Relaxed structures from a DFT study of these cases:
- a 2-atom Mn cluster on Cu(111)
- a single Mn adatom on Cu(111)
- a 3-atom Mn cluster on Cu(111)
- a 4-atom Mn cluster on Cu(111)
- a 5-atom Mn cluster on Cu(111)
- a 6-atom Mn cluster on Cu(111)

They can include metastable forms and reference structures, such as a clean host or a free molecule. Learned potentials proposed many of the starting structures, and made any amorphous part.

A slab (Cu64Mn, net moment 5.2 μB), relaxed in r2SCAN+rVV10 with the first 32 atoms held:
65
Lattice="10.0709 0 0 5.0354 8.7217 0 0 0 24.7" pbc="T T F"
Cu 1.259 0.727 2
Cu 3.777 0.727 2
Cu 6.294 0.727 2
Cu 8.812 0.727 2
Cu 2.518 2.907 2
Cu 5.035 2.907 2
Cu 7.553 2.907 2
Cu 10.071 2.907 2
Cu 3.777 5.088 2
Cu 6.294 5.088 2
Cu 8.812 5.088 2
Cu 11.33 5.088 2
Cu 5.035 7.268 2
Cu 7.553 7.268 2
Cu 10.071 7.268 2
Cu 12.589 7.268 2
Cu 2.518 1.454 4.056
Cu 5.035 1.454 4.056
Cu 7.553 1.454 4.056
Cu 10.071 1.454 4.056
Cu 3.777 3.634 4.056
Cu 6.294 3.634 4.056
Cu 8.812 3.634 4.056
Cu 11.33 3.634 4.056
Cu 5.035 5.814 4.056
Cu 7.553 5.814 4.056
Cu 10.071 5.814 4.056
Cu 12.589 5.814 4.056
Cu 6.294 7.995 4.056
Cu 8.812 7.995 4.056
Cu 11.33 7.995 4.056
Cu 13.848 7.995 4.056
Cu 0.002 0 6.085
Cu 2.522 0.004 6.096
Cu 5.033 0.004 6.096
Cu 7.553 0 6.085
Cu 3.777 2.18 6.073
Cu 6.299 2.179 6.076
Cu 8.813 2.182 6.085
Cu 11.327 2.179 6.077
Cu 2.518 4.361 6.073
Cu 5.036 4.361 6.073
Cu 7.549 4.362 6.096
Cu 10.076 4.362 6.096
Cu 6.294 6.537 6.096
Cu 8.812 6.542 6.09
Cu 11.332 6.537 6.096
Cu 13.848 6.546 6.076
Cu 1.255 0.724 8.117
Cu 3.777 0.74 8.148
Cu 6.3 0.724 8.117
Cu 8.813 0.727 8.113
Cu 2.494 2.894 8.094
Cu 5.062 2.892 8.091
Cu 7.559 2.905 8.118
Cu 10.066 2.905 8.117
Cu 3.776 5.117 8.093
Cu 6.284 5.082 8.149
Cu 8.812 5.09 8.119
Cu 11.341 5.082 8.148
Cu 5.037 7.274 8.118
Cu 7.555 7.267 8.119
Cu 10.07 7.268 8.118
Cu 12.589 7.274 8.117
Mn 3.787 3.635 10.072

A slab (Cu64Mn, net moment 5.1 μB), relaxed in r2SCAN+rVV10 with the first 32 atoms held:
65
Lattice="10.0709 0 0 5.0354 8.7217 0 0 0 24.7" pbc="T T F"
Cu 1.259 0.727 2
Cu 3.777 0.727 2
Cu 6.294 0.727 2
Cu 8.812 0.727 2
Cu 2.518 2.907 2
Cu 5.035 2.907 2
Cu 7.553 2.907 2
Cu 10.071 2.907 2
Cu 3.777 5.088 2
Cu 6.294 5.088 2
Cu 8.812 5.088 2
Cu 11.33 5.088 2
Cu 5.035 7.268 2
Cu 7.553 7.268 2
Cu 10.071 7.268 2
Cu 12.589 7.268 2
Cu 2.518 1.454 4.056
Cu 5.035 1.454 4.056
Cu 7.553 1.454 4.056
Cu 10.071 1.454 4.056
Cu 3.777 3.634 4.056
Cu 6.294 3.634 4.056
Cu 8.812 3.634 4.056
Cu 11.33 3.634 4.056
Cu 5.035 5.814 4.056
Cu 7.553 5.814 4.056
Cu 10.071 5.814 4.056
Cu 12.589 5.814 4.056
Cu 6.294 7.995 4.056
Cu 8.812 7.995 4.056
Cu 11.33 7.995 4.056
Cu 13.848 7.995 4.056
Cu 0.005 0.004 6.09
Cu 5.038 0.003 6.09
Cu 7.557 0.005 6.091
Cu 1.26 2.184 6.095
Cu 3.783 2.184 6.095
Cu 6.295 2.185 6.085
Cu 8.82 2.185 6.084
Cu 2.522 4.362 6.09
Cu 5.038 4.359 6.083
Cu 7.557 4.363 6.061
Cu 10.076 4.359 6.083
Cu 3.783 6.543 6.091
Cu 6.302 6.547 6.083
Cu 8.813 6.546 6.083
Cu 11.332 6.543 6.091
Cu 7.557 8.721 6.095
Cu 1.266 0.731 8.12
Cu 3.781 0.731 8.12
Cu 6.298 0.725 8.12
Cu 8.82 0.725 8.12
Cu 2.523 2.909 8.12
Cu 5.051 2.917 8.146
Cu 7.559 2.881 8.099
Cu 10.067 2.917 8.145
Cu 3.776 5.092 8.121
Cu 6.271 5.107 8.094
Cu 8.846 5.106 8.095
Cu 11.342 5.092 8.121
Cu 5.038 7.277 8.121
Cu 7.559 7.258 8.147
Cu 10.08 7.277 8.121
Cu 12.594 7.272 8.118
Mn 7.556 4.378 10.07

A slab (Cu64Mn, net moment 4.9 μB), relaxed in RPBE with the first 32 atoms held:
65
Lattice="10.3891 0 0 5.1946 8.9972 0 0 0 25.4805" pbc="T T F"
Cu 1.299 0.75 2.063
Cu 3.896 0.75 2.063
Cu 6.493 0.75 2.063
Cu 9.091 0.75 2.063
Cu 2.598 2.999 2.063
Cu 5.194 2.999 2.063
Cu 7.792 2.999 2.063
Cu 10.389 2.999 2.063
Cu 3.896 5.249 2.063
Cu 6.493 5.249 2.063
Cu 9.091 5.249 2.063
Cu 11.688 5.249 2.063
Cu 5.194 7.498 2.063
Cu 7.792 7.498 2.063
Cu 10.389 7.498 2.063
Cu 12.987 7.498 2.063
Cu 2.598 1.5 4.184
Cu 5.194 1.5 4.184
Cu 7.792 1.5 4.184
Cu 10.389 1.5 4.184
Cu 3.896 3.749 4.184
Cu 6.493 3.749 4.184
Cu 9.091 3.749 4.184
Cu 11.688 3.749 4.184
Cu 5.194 5.998 4.184
Cu 7.792 5.998 4.184
Cu 10.389 5.998 4.184
Cu 12.987 5.998 4.184
Cu 6.493 8.248 4.184
Cu 9.091 8.248 4.184
Cu 11.688 8.248 4.184
Cu 14.286 8.248 4.184
Cu 0.002 0 6.269
Cu 2.601 0.004 6.281
Cu 5.191 0.004 6.281
Cu 7.791 -0.001 6.269
Cu 1.298 2.249 6.264
Cu 6.494 2.249 6.264
Cu 3.896 2.25 6.26
Cu 9.091 2.251 6.269
Cu 2.598 4.498 6.26
Cu 5.194 4.498 6.26
Cu 7.787 4.5 6.281
Cu 10.394 4.5 6.281
Cu 3.896 6.749 6.264
Cu 6.492 6.743 6.281
Cu 9.091 6.748 6.275
Cu 11.689 6.743 6.281
Cu 2.572 2.985 8.35
Cu 5.221 2.984 8.348
Cu 3.896 5.278 8.348
Cu 1.294 0.746 8.362
Cu 6.499 0.746 8.362
Cu 3.896 0.762 8.396
Cu 9.091 0.75 8.357
Cu 7.798 2.997 8.362
Cu 10.384 2.997 8.362
Cu 6.482 5.242 8.396
Cu 11.698 5.242 8.395
Cu 9.09 5.251 8.364
Cu 5.196 7.504 8.362
Cu 7.794 7.497 8.364
Cu 10.387 7.497 8.364
Cu 12.986 7.504 8.362
Mn 3.902 3.749 10.335

A slab (Cu64Mn, net moment 4.9 μB), relaxed in PBEsol with the first 32 atoms held:
65
Lattice="10.08 0 0 5.04 8.7295 0 0 0 24.7222" pbc="T T F"
Cu 1.26 0.728 2.002
Cu 3.78 0.728 2.002
Cu 6.3 0.728 2.002
Cu 8.82 0.728 2.002
Cu 2.52 2.91 2.002
Cu 5.04 2.91 2.002
Cu 7.56 2.91 2.002
Cu 10.08 2.91 2.002
Cu 3.78 5.093 2.002
Cu 6.3 5.093 2.002
Cu 8.82 5.093 2.002
Cu 11.34 5.093 2.002
Cu 5.04 7.275 2.002
Cu 7.56 7.275 2.002
Cu 10.08 7.275 2.002
Cu 12.6 7.275 2.002
Cu 2.52 1.455 4.06
Cu 5.04 1.455 4.06
Cu 7.56 1.455 4.06
Cu 10.08 1.455 4.06
Cu 3.78 3.637 4.06
Cu 6.3 3.637 4.06
Cu 8.82 3.637 4.06
Cu 11.34 3.637 4.06
Cu 5.04 5.819 4.06
Cu 7.56 5.819 4.06
Cu 10.08 5.819 4.06
Cu 12.6 5.819 4.06
Cu 6.3 8.002 4.06
Cu 8.82 8.002 4.06
Cu 11.34 8.002 4.06
Cu 13.861 8.002 4.06
Cu 0.002 -0.001 6.09
Cu 2.524 0.004 6.101
Cu 5.037 0.004 6.101
Cu 7.559 -0.001 6.09
Cu 3.78 2.182 6.079
Cu 6.304 2.18 6.082
Cu 8.82 2.184 6.09
Cu 11.337 2.181 6.082
Cu 2.52 4.365 6.079
Cu 5.04 4.365 6.079
Cu 7.555 4.366 6.102
Cu 10.085 4.366 6.101
Cu 6.299 6.542 6.102
Cu 8.82 6.547 6.095
Cu 11.341 6.542 6.101
Cu 13.86 6.551 6.082
Cu 1.255 0.724 8.123
Cu 6.305 0.723 8.123
Cu 8.82 0.728 8.117
Cu 2.493 2.894 8.102
Cu 5.069 2.893 8.1
Cu 7.566 2.908 8.123
Cu 10.074 2.908 8.123
Cu 3.78 5.125 8.101
Cu 8.82 5.094 8.124
Cu 5.041 7.281 8.123
Cu 7.562 7.274 8.124
Cu 10.078 7.274 8.124
Cu 12.599 7.281 8.123
Cu 3.78 0.74 8.156
Cu 6.289 5.086 8.157
Cu 11.35 5.086 8.155
Mn 3.787 3.638 10.016

A slab (Cu64Mn2), relaxed in r2SCAN+rVV10 with the first 32 atoms held:
66
Lattice="10.0709 0 0 5.0354 8.7217 0 0 0 24.7" pbc="T T F"
Cu 1.259 0.727 2
Cu 3.777 0.727 2
Cu 6.294 0.727 2
Cu 8.812 0.727 2
Cu 2.518 2.907 2
Cu 5.035 2.907 2
Cu 7.553 2.907 2
Cu 10.071 2.907 2
Cu 3.777 5.088 2
Cu 6.294 5.088 2
Cu 8.812 5.088 2
Cu 11.33 5.088 2
Cu 5.035 7.268 2
Cu 7.553 7.268 2
Cu 10.071 7.268 2
Cu 12.589 7.268 2
Cu 2.518 1.454 4.056
Cu 5.035 1.454 4.056
Cu 7.553 1.454 4.056
Cu 10.071 1.454 4.056
Cu 3.777 3.634 4.056
Cu 6.294 3.634 4.056
Cu 8.812 3.634 4.056
Cu 11.33 3.634 4.056
Cu 5.035 5.814 4.056
Cu 7.553 5.814 4.056
Cu 10.071 5.814 4.056
Cu 12.589 5.814 4.056
Cu 6.294 7.995 4.056
Cu 8.812 7.995 4.056
Cu 11.33 7.995 4.056
Cu 13.848 7.995 4.056
Cu 0.01 0.005 6.094
Cu 2.522 0.009 6.078
Cu 5.042 0.004 6.077
Cu 7.555 0.003 6.101
Cu 1.265 2.179 6.1
Cu 3.782 2.188 6.082
Cu 6.298 2.181 6.101
Cu 8.818 2.184 6.095
Cu 2.526 4.366 6.096
Cu 5.036 4.363 6.083
Cu 7.562 4.367 6.094
Cu 10.073 4.367 6.1
Cu 3.779 6.541 6.083
Cu 6.294 6.541 6.06
Cu 8.821 6.54 6.078
Cu 11.339 6.542 6.082
Cu 8.817 0.735 8.122
Cu 3.795 0.758 8.108
Cu 2.525 2.916 8.121
Cu 5.04 2.913 8.127
Cu 7.563 2.907 8.122
Cu 10.078 2.912 8.122
Cu 3.794 5.098 8.149
Cu 6.289 5.063 8.109
Cu 11.341 5.09 8.121
Cu 5.012 7.276 8.109
Cu 7.56 7.272 8.061
Cu 10.107 7.268 8.108
Cu 12.596 7.27 8.126
Cu 1.273 0.721 8.166
Cu 6.292 0.725 8.154
Cu 8.813 5.103 8.166
Mn 6.338 6.567 10.128
Mn 8.78 7.977 10.128

A slab (Cu64Mn2), relaxed in r2SCAN+rVV10 with the first 32 atoms held:
66
Lattice="10.0709 0 0 5.0354 8.7217 0 0 0 24.7" pbc="T T F"
Cu 1.259 0.727 2
Cu 3.777 0.727 2
Cu 6.294 0.727 2
Cu 8.812 0.727 2
Cu 2.518 2.907 2
Cu 5.035 2.907 2
Cu 7.553 2.907 2
Cu 10.071 2.907 2
Cu 3.777 5.088 2
Cu 6.294 5.088 2
Cu 8.812 5.088 2
Cu 11.33 5.088 2
Cu 5.035 7.268 2
Cu 7.553 7.268 2
Cu 10.071 7.268 2
Cu 12.589 7.268 2
Cu 2.518 1.454 4.056
Cu 5.035 1.454 4.056
Cu 7.553 1.454 4.056
Cu 10.071 1.454 4.056
Cu 3.777 3.634 4.056
Cu 6.294 3.634 4.056
Cu 8.812 3.634 4.056
Cu 11.33 3.634 4.056
Cu 5.035 5.814 4.056
Cu 7.553 5.814 4.056
Cu 10.071 5.814 4.056
Cu 12.589 5.814 4.056
Cu 6.294 7.995 4.056
Cu 8.812 7.995 4.056
Cu 11.33 7.995 4.056
Cu 13.848 7.995 4.056
Cu 0.005 0.001 6.1
Cu 7.55 0.001 6.098
Cu 1.26 2.175 6.094
Cu 3.777 2.186 6.059
Cu 6.293 2.176 6.093
Cu 8.812 2.18 6.094
Cu 5.033 4.365 6.082
Cu 7.554 4.364 6.1
Cu 10.07 4.363 6.1
Cu 12.589 4.366 6.081
Cu 3.776 6.538 6.096
Cu 6.289 6.538 6.079
Cu 8.813 6.538 6.076
Cu 11.333 6.539 6.083
Cu 7.548 8.72 6.076
Cu 10.077 8.719 6.076
Cu 3.781 0.729 8.061
Cu 8.814 0.727 8.121
Cu 2.499 2.934 8.105
Cu 5.054 2.932 8.11
Cu 7.558 2.908 8.122
Cu 10.068 2.907 8.122
Cu 3.776 5.078 8.149
Cu 6.291 5.089 8.127
Cu 11.331 5.092 8.127
Cu 7.533 7.242 8.1
Cu 10.086 7.248 8.111
Cu 5.032 7.267 8.121
Cu 12.591 7.268 8.12
Cu 1.276 0.726 8.171
Cu 6.285 0.728 8.163
Cu 8.812 5.099 8.153
Mn 3.762 2.15 10.128
Mn 8.779 8.034 10.125

A slab (Cu64Mn2), relaxed in RPBE with the first 32 atoms held:
66
Lattice="10.3891 0 0 5.1946 8.9972 0 0 0 25.4805" pbc="T T F"
Cu 1.299 0.75 2.063
Cu 3.896 0.75 2.063
Cu 6.493 0.75 2.063
Cu 9.091 0.75 2.063
Cu 2.598 2.999 2.063
Cu 5.194 2.999 2.063
Cu 7.792 2.999 2.063
Cu 10.389 2.999 2.063
Cu 3.896 5.249 2.063
Cu 6.493 5.249 2.063
Cu 9.091 5.249 2.063
Cu 11.688 5.249 2.063
Cu 5.194 7.498 2.063
Cu 7.792 7.498 2.063
Cu 10.389 7.498 2.063
Cu 12.987 7.498 2.063
Cu 2.598 1.5 4.184
Cu 5.194 1.5 4.184
Cu 7.792 1.5 4.184
Cu 10.389 1.5 4.184
Cu 3.896 3.749 4.184
Cu 6.493 3.749 4.184
Cu 9.091 3.749 4.184
Cu 11.688 3.749 4.184
Cu 5.194 5.998 4.184
Cu 7.792 5.998 4.184
Cu 10.389 5.998 4.184
Cu 12.987 5.998 4.184
Cu 6.493 8.248 4.184
Cu 9.091 8.248 4.184
Cu 11.688 8.248 4.184
Cu 14.286 8.248 4.184
Cu 3.896 2.256 6.242
Cu 0.006 0.003 6.286
Cu 7.787 0.003 6.285
Cu 1.303 2.245 6.284
Cu 6.488 2.246 6.284
Cu 9.091 2.249 6.279
Cu 2.599 4.501 6.27
Cu 5.192 4.5 6.271
Cu 7.793 4.502 6.285
Cu 10.388 4.502 6.285
Cu 3.896 6.744 6.28
Cu 6.492 6.747 6.269
Cu 9.091 6.747 6.265
Cu 11.688 6.748 6.271
Cu 7.786 8.994 6.259
Cu 10.396 8.994 6.259
Cu 3.899 0.752 8.286
Cu 1.318 0.75 8.423
Cu 6.479 0.751 8.417
Cu 9.092 0.751 8.366
Cu 2.582 3.029 8.371
Cu 5.209 3.027 8.375
Cu 7.796 3 8.366
Cu 10.385 3 8.366
Cu 3.895 5.242 8.395
Cu 6.49 5.25 8.369
Cu 9.09 5.26 8.4
Cu 11.689 5.252 8.369
Cu 5.191 7.498 8.366
Cu 7.775 7.473 8.366
Cu 10.403 7.477 8.371
Cu 12.989 7.498 8.365
Mn 3.885 2.13 10.387
Mn 9.074 8.37 10.385

A slab (Cu64Mn2), relaxed in PBEsol with the first 32 atoms held:
66
Lattice="10.08 0 0 5.04 8.7295 0 0 0 24.7222" pbc="T T F"
Cu 1.26 0.728 2.002
Cu 3.78 0.728 2.002
Cu 6.3 0.728 2.002
Cu 8.82 0.728 2.002
Cu 2.52 2.91 2.002
Cu 5.04 2.91 2.002
Cu 7.56 2.91 2.002
Cu 10.08 2.91 2.002
Cu 3.78 5.093 2.002
Cu 6.3 5.093 2.002
Cu 8.82 5.093 2.002
Cu 11.34 5.093 2.002
Cu 5.04 7.275 2.002
Cu 7.56 7.275 2.002
Cu 10.08 7.275 2.002
Cu 12.6 7.275 2.002
Cu 2.52 1.455 4.06
Cu 5.04 1.455 4.06
Cu 7.56 1.455 4.06
Cu 10.08 1.455 4.06
Cu 3.78 3.637 4.06
Cu 6.3 3.637 4.06
Cu 8.82 3.637 4.06
Cu 11.34 3.637 4.06
Cu 5.04 5.819 4.06
Cu 7.56 5.819 4.06
Cu 10.08 5.819 4.06
Cu 12.6 5.819 4.06
Cu 6.3 8.002 4.06
Cu 8.82 8.002 4.06
Cu 11.34 8.002 4.06
Cu 13.861 8.002 4.06
Cu 0.006 0.004 6.109
Cu 7.556 0.004 6.108
Cu 1.263 2.176 6.104
Cu 3.78 2.194 6.058
Cu 6.296 2.177 6.104
Cu 8.82 2.183 6.099
Cu 5.039 4.369 6.089
Cu 7.561 4.367 6.104
Cu 10.079 4.367 6.104
Cu 12.6 4.369 6.088
Cu 3.78 6.546 6.099
Cu 6.295 6.544 6.087
Cu 8.82 6.546 6.086
Cu 11.344 6.545 6.088
Cu 7.549 8.724 6.073
Cu 10.092 8.724 6.073
Cu 3.782 0.73 8.016
Cu 8.821 0.73 8.129
Cu 2.501 2.942 8.124
Cu 5.058 2.94 8.128
Cu 7.564 2.91 8.128
Cu 10.076 2.91 8.128
Cu 3.78 5.089 8.149
Cu 6.298 5.095 8.13
Cu 11.341 5.096 8.13
Cu 7.539 7.25 8.12
Cu 5.036 7.277 8.127
Cu 10.098 7.252 8.124
Cu 12.603 7.277 8.126
Cu 1.283 0.729 8.193
Cu 6.281 0.729 8.189
Cu 8.82 5.101 8.154
Mn 3.77 2.054 10.053
Mn 8.808 8.133 10.052

A slab (Cu64Mn3, net moment 4.7 μB), relaxed in r2SCAN+rVV10 with the first 32 atoms held:
67
Lattice="10.0709 0 0 5.0354 8.7217 0 0 0 24.7" pbc="T T F"
Cu 1.259 0.727 2
Cu 3.777 0.727 2
Cu 6.294 0.727 2
Cu 8.812 0.727 2
Cu 2.518 2.907 2
Cu 5.035 2.907 2
Cu 7.553 2.907 2
Cu 10.071 2.907 2
Cu 3.777 5.088 2
Cu 6.294 5.088 2
Cu 8.812 5.088 2
Cu 11.33 5.088 2
Cu 5.035 7.268 2
Cu 7.553 7.268 2
Cu 10.071 7.268 2
Cu 12.589 7.268 2
Cu 2.518 1.454 4.056
Cu 5.035 1.454 4.056
Cu 7.553 1.454 4.056
Cu 10.071 1.454 4.056
Cu 3.777 3.634 4.056
Cu 6.294 3.634 4.056
Cu 8.812 3.634 4.056
Cu 11.33 3.634 4.056
Cu 5.035 5.814 4.056
Cu 7.553 5.814 4.056
Cu 10.071 5.814 4.056
Cu 12.589 5.814 4.056
Cu 6.294 7.995 4.056
Cu 8.812 7.995 4.056
Cu 11.33 7.995 4.056
Cu 13.848 7.995 4.056
Cu 0.005 0.003 6.107
Cu 2.516 0.005 6.083
Cu 5.034 0.004 6.106
Cu 7.55 0.002 6.072
Cu 1.262 2.177 6.083
Cu 3.773 2.178 6.111
Cu 6.301 2.178 6.112
Cu 8.809 2.184 6.069
Cu 2.521 4.358 6.106
Cu 5.037 4.368 6.112
Cu 7.553 4.361 6.109
Cu 10.074 4.37 6.072
Cu 3.776 6.538 6.072
Cu 6.296 6.537 6.069
Cu 8.821 6.539 6.072
Cu 11.328 6.54 6.076
Cu 8.777 0.753 8.107
Cu 5.037 2.908 8.124
Cu 10.068 2.956 8.074
Cu 8.821 5.093 8.129
Cu 11.33 5.094 8.129
Cu 5.039 7.224 8.108
Cu 7.594 7.242 8.074
Cu 10.076 7.265 8.129
Cu 12.562 7.253 8.094
Cu 1.286 0.742 8.165
Cu 3.775 0.718 8.161
Cu 6.297 0.718 8.161
Cu 2.509 2.91 8.161
Cu 7.564 2.912 8.163
Cu 3.77 5.094 8.16
Cu 6.304 5.095 8.163
Mn 10.05 1.637 10.155
Mn 6.439 7.885 10.155
Mn 13.766 7.952 10.156

A slab (Cu64Mn3, net moment 4.7 μB), relaxed in r2SCAN+rVV10 with the first 32 atoms held:
67
Lattice="10.0709 0 0 5.0354 8.7217 0 0 0 24.7" pbc="T T F"
Cu 1.259 0.727 2
Cu 3.777 0.727 2
Cu 6.294 0.727 2
Cu 8.812 0.727 2
Cu 2.518 2.907 2
Cu 5.035 2.907 2
Cu 7.553 2.907 2
Cu 10.071 2.907 2
Cu 3.777 5.088 2
Cu 6.294 5.088 2
Cu 8.812 5.088 2
Cu 11.33 5.088 2
Cu 5.035 7.268 2
Cu 7.553 7.268 2
Cu 10.071 7.268 2
Cu 12.589 7.268 2
Cu 2.518 1.454 4.056
Cu 5.035 1.454 4.056
Cu 7.553 1.454 4.056
Cu 10.071 1.454 4.056
Cu 3.777 3.634 4.056
Cu 6.294 3.634 4.056
Cu 8.812 3.634 4.056
Cu 11.33 3.634 4.056
Cu 5.035 5.814 4.056
Cu 7.553 5.814 4.056
Cu 10.071 5.814 4.056
Cu 12.589 5.814 4.056
Cu 6.294 7.995 4.056
Cu 8.812 7.995 4.056
Cu 11.33 7.995 4.056
Cu 13.848 7.995 4.056
Cu 0.009 0 6.082
Cu 2.515 0.001 6.11
Cu 5.038 0 6.111
Cu 7.546 0.001 6.079
Cu 1.261 2.181 6.099
Cu 3.776 2.184 6.11
Cu 6.288 2.176 6.083
Cu 8.818 2.186 6.081
Cu 2.523 4.355 6.082
Cu 5.037 4.356 6.085
Cu 7.559 4.358 6.075
Cu 10.07 4.355 6.081
Cu 3.779 6.542 6.099
Cu 6.3 6.544 6.084
Cu 11.326 6.549 6.079
Cu 8.813 6.551 6.082
Cu 3.778 0.729 8.126
Cu 8.81 0.676 8.077
Cu 7.521 2.885 8.108
Cu 3.784 5.088 8.132
Cu 6.268 5.106 8.099
Cu 8.816 5.13 8.107
Cu 11.375 5.118 8.077
Cu 5.041 7.266 8.132
Cu 12.592 7.269 8.131
Cu 1.25 0.726 8.158
Cu 6.304 0.725 8.157
Cu 2.517 2.919 8.157
Cu 5.04 2.917 8.156
Cu 10.096 2.896 8.164
Cu 7.549 7.264 8.156
Cu 10.079 7.264 8.157
Mn 8.797 1.996 10.154
Mn 7.478 4.405 10.158
Mn 10.223 4.475 10.154

A slab (Cu64Mn3, net moment 4.6 μB), relaxed in RPBE with the first 32 atoms held:
67
Lattice="10.3891 0 0 5.1946 8.9972 0 0 0 25.4805" pbc="T T F"
Cu 1.299 0.75 2.063
Cu 3.896 0.75 2.063
Cu 6.493 0.75 2.063
Cu 9.091 0.75 2.063
Cu 2.598 2.999 2.063
Cu 5.194 2.999 2.063
Cu 7.792 2.999 2.063
Cu 10.389 2.999 2.063
Cu 3.896 5.249 2.063
Cu 6.493 5.249 2.063
Cu 9.091 5.249 2.063
Cu 11.688 5.249 2.063
Cu 5.194 7.498 2.063
Cu 7.792 7.498 2.063
Cu 10.389 7.498 2.063
Cu 12.987 7.498 2.063
Cu 2.598 1.5 4.184
Cu 5.194 1.5 4.184
Cu 7.792 1.5 4.184
Cu 10.389 1.5 4.184
Cu 3.896 3.749 4.184
Cu 6.493 3.749 4.184
Cu 9.091 3.749 4.184
Cu 11.688 3.749 4.184
Cu 5.194 5.998 4.184
Cu 7.792 5.998 4.184
Cu 10.389 5.998 4.184
Cu 12.987 5.998 4.184
Cu 6.493 8.248 4.184
Cu 9.091 8.248 4.184
Cu 11.688 8.248 4.184
Cu 14.286 8.248 4.184
Cu 0.003 0.002 6.29
Cu 2.593 0.003 6.271
Cu 5.192 0.004 6.288
Cu 7.789 0 6.261
Cu 1.299 2.245 6.271
Cu 3.89 2.246 6.295
Cu 6.5 2.245 6.295
Cu 9.088 2.251 6.258
Cu 2.599 4.495 6.288
Cu 5.195 4.506 6.295
Cu 7.79 4.498 6.29
Cu 10.391 4.503 6.261
Cu 3.895 6.745 6.261
Cu 6.494 6.745 6.257
Cu 9.095 6.747 6.26
Cu 11.689 6.749 6.265
Cu 10.384 3.043 8.343
Cu 7.827 7.472 8.342
Cu 3.894 0.739 8.405
Cu 6.492 0.74 8.404
Cu 1.329 0.767 8.406
Cu 9.048 0.779 8.356
Cu 2.588 3.003 8.405
Cu 5.194 2.999 8.365
Cu 7.8 3.006 8.405
Cu 3.886 5.252 8.404
Cu 6.502 5.252 8.405
Cu 9.098 5.253 8.368
Cu 11.686 5.254 8.37
Cu 5.198 7.446 8.355
Cu 10.393 7.494 8.369
Cu 12.963 7.484 8.363
Mn 10.38 1.596 10.427
Mn 6.57 8.188 10.426
Mn 14.269 8.24 10.421

A slab (Cu64Mn3, net moment 4.5 μB), relaxed in PBEsol with the first 32 atoms held:
67
Lattice="10.08 0 0 5.04 8.7295 0 0 0 24.7222" pbc="T T F"
Cu 1.26 0.728 2.002
Cu 3.78 0.728 2.002
Cu 6.3 0.728 2.002
Cu 8.82 0.728 2.002
Cu 2.52 2.91 2.002
Cu 5.04 2.91 2.002
Cu 7.56 2.91 2.002
Cu 10.08 2.91 2.002
Cu 3.78 5.093 2.002
Cu 6.3 5.093 2.002
Cu 8.82 5.093 2.002
Cu 11.34 5.093 2.002
Cu 5.04 7.275 2.002
Cu 7.56 7.275 2.002
Cu 10.08 7.275 2.002
Cu 12.6 7.275 2.002
Cu 2.52 1.455 4.06
Cu 5.04 1.455 4.06
Cu 7.56 1.455 4.06
Cu 10.08 1.455 4.06
Cu 3.78 3.637 4.06
Cu 6.3 3.637 4.06
Cu 8.82 3.637 4.06
Cu 11.34 3.637 4.06
Cu 5.04 5.819 4.06
Cu 7.56 5.819 4.06
Cu 10.08 5.819 4.06
Cu 12.6 5.819 4.06
Cu 6.3 8.002 4.06
Cu 8.82 8.002 4.06
Cu 11.34 8.002 4.06
Cu 13.861 8.002 4.06
Cu 0.003 0.002 6.101
Cu 2.519 0.002 6.09
Cu 5.037 0.004 6.108
Cu 1.261 2.18 6.09
Cu 3.775 2.179 6.114
Cu 6.306 2.179 6.114
Cu 8.817 2.188 6.074
Cu 2.522 4.36 6.108
Cu 5.04 4.371 6.114
Cu 7.558 4.364 6.111
Cu 10.082 4.372 6.08
Cu 6.303 6.542 6.074
Cu 8.827 6.545 6.079
Cu 11.339 6.547 6.085
Cu 13.856 6.542 6.079
Cu 12.594 8.728 6.079
Cu 8.777 0.757 8.097
Cu 5.04 2.91 8.127
Cu 10.074 2.957 8.098
Cu 8.828 5.097 8.129
Cu 11.339 5.098 8.13
Cu 5.044 7.223 8.097
Cu 7.598 7.246 8.098
Cu 10.085 7.271 8.13
Cu 12.577 7.261 8.123
Cu 1.288 0.743 8.154
Cu 3.779 0.718 8.164
Cu 6.296 0.719 8.163
Cu 2.511 2.913 8.164
Cu 7.567 2.916 8.166
Cu 3.771 5.093 8.163
Cu 6.309 5.095 8.166
Mn 10.053 1.541 10.103
Mn 6.36 7.933 10.103
Mn 13.879 8.013 10.094

A slab (Cu64Mn4, net moment 0.5 μB), relaxed in r2SCAN+rVV10 with the first 32 atoms held:
68
Lattice="10.0709 0 0 5.0354 8.7217 0 0 0 24.7" pbc="T T F"
Cu 1.259 0.727 2
Cu 3.777 0.727 2
Cu 6.294 0.727 2
Cu 8.812 0.727 2
Cu 2.518 2.907 2
Cu 5.035 2.907 2
Cu 7.553 2.907 2
Cu 10.071 2.907 2
Cu 3.777 5.088 2
Cu 6.294 5.088 2
Cu 8.812 5.088 2
Cu 11.33 5.088 2
Cu 5.035 7.268 2
Cu 7.553 7.268 2
Cu 10.071 7.268 2
Cu 12.589 7.268 2
Cu 2.518 1.454 4.056
Cu 5.035 1.454 4.056
Cu 7.553 1.454 4.056
Cu 10.071 1.454 4.056
Cu 3.777 3.634 4.056
Cu 6.294 3.634 4.056
Cu 8.812 3.634 4.056
Cu 11.33 3.634 4.056
Cu 5.035 5.814 4.056
Cu 7.553 5.814 4.056
Cu 10.071 5.814 4.056
Cu 12.589 5.814 4.056
Cu 6.294 7.995 4.056
Cu 8.812 7.995 4.056
Cu 11.33 7.995 4.056
Cu 13.848 7.995 4.056
Cu 0.011 0.003 6.082
Cu 2.518 0 6.076
Cu 5.045 -0.001 6.078
Cu 1.276 2.182 6.091
Cu 3.78 2.189 6.078
Cu 6.299 2.183 6.097
Cu 8.819 2.185 6.077
Cu 2.519 4.364 6.128
Cu 5.036 4.369 6.077
Cu 7.56 4.364 6.077
Cu 10.077 4.364 6.09
Cu 3.778 6.542 6.113
Cu 6.302 6.549 6.082
Cu 11.333 6.541 6.128
Cu 8.822 6.555 6.09
Cu 12.596 8.718 6.077
Cu 1.273 0.723 8.131
Cu 3.753 0.713 8.084
Cu 6.306 0.694 8.12
Cu 8.854 0.709 8.103
Cu 5.012 2.934 8.12
Cu 7.577 2.922 8.129
Cu 10.113 2.887 8.117
Cu 6.3 5.133 8.103
Cu 8.816 5.135 8.114
Cu 5.047 7.275 8.131
Cu 7.557 7.282 8.131
Cu 2.537 2.899 8.18
Cu 3.791 5.095 8.169
Cu 11.314 5.079 8.189
Cu 10.073 7.289 8.18
Cu 12.602 7.276 8.168
Mn 4.926 1.388 10.155
Mn 7.67 1.353 10.2
Mn 6.26 3.786 10.2
Mn 9.046 3.775 10.189
